Relaxed crystal structures

PrEuRuH6 (F-43m), relaxed in r2SCAN:
{"group": "F-43m", "cell": {"a": 7.416}, "sites": [["Pr", "4a", 0, 0, 0], ["Eu", "4b", 0.5, 0.5, 0.5], ["Ru", "4c", 0.25, 0.25, 0.25], ["H", "24g", 0.0165, 0.25, 0.25]]}

EuH (Fm-3m), relaxed in r2SCAN:
{"group": "Fm-3m", "cell": {"a": 5.209}, "sites": [["Eu", "4a", 0, 0, 0], ["H", "4b", 0.5, 0.5, 0.5]]}

Eu4H9 (I4/mmm), relaxed in r2SCAN:
{"group": "I4/mmm", "cell": {"a": 5.556, "c": 11.023}, "sites": [["Eu", "4c", 0, 0.5, 0], ["Eu", "4e", 0, 0, 0.2318], ["H", "2a", 0, 0, 0], ["H", "16m", 0.2347, 0.2347, 0.3698]]}

Eu3H (P63/mcm), relaxed in r2SCAN:
{"group": "P6_3/mcm", "cell": {"a": 6.722, "c": 6.125}, "sites": [["Eu", "6g", 0.3207, 0, 0.25], ["H", "2b", 0, 0, 0]]}

Pr5Eu (Cmmm), relaxed in r2SCAN:
{"group": "Cmmm", "cell": {"a": 5.364, "b": 15.659, "c": 5.365}, "sites": [["Pr", "2a", 0, 0, 0], ["Pr", "4i", 0, 0.3294, 0], ["Pr", "4j", 0, 0.1708, 0.5], ["Eu", "2c", 0.5, 0, 0.5]]}

PrEu (P-6m2), relaxed in r2SCAN:
{"group": "P-6m2", "cell": {"a": 3.802, "c": 6.108}, "sites": [["Pr", "1a", 0, 0, 0], ["Eu", "1d", "1/3", "2/3", 0.5]]}

PrEu2 (I4/mmm), relaxed in r2SCAN:
{"group": "I4/mmm", "cell": {"a": 3.827, "c": 16.413}, "sites": [["Pr", "2a", 0, 0, 0], ["Eu", "4e", 0, 0, 0.344]]}

EuH2 (Pnma), relaxed in r2SCAN:
{"group": "Pnma", "cell": {"a": 6.093, "b": 3.701, "c": 7.06}, "sites": [["Eu", "4c", 0.2422, 0.25, 0.1149], ["H", "4c", 0.3568, 0.25, 0.4309], ["H", "4c", 0.4685, 0.25, 0.8196]]}

Eu2H5 (I41/amd), relaxed in r2SCAN:
{"group": "I4_1/amd", "origin": 2, "cell": {"a": 5.491, "c": 10.753}, "sites": [["Eu", "8e", 0, 0.25, 0.1099], ["H", "4a", 0, 0.75, 0.125], ["H", "16f", 0.2819, 0, 0]]}

Eu2RuH6 (Fm-3m), relaxed in r2SCAN:
{"group": "Fm-3m", "cell": {"a": 7.461}, "sites": [["Eu", "8c", 0.25, 0.25, 0.25], ["Ru", "4a", 0, 0, 0], ["H", "24e", 0.2307, 0, 0]]}
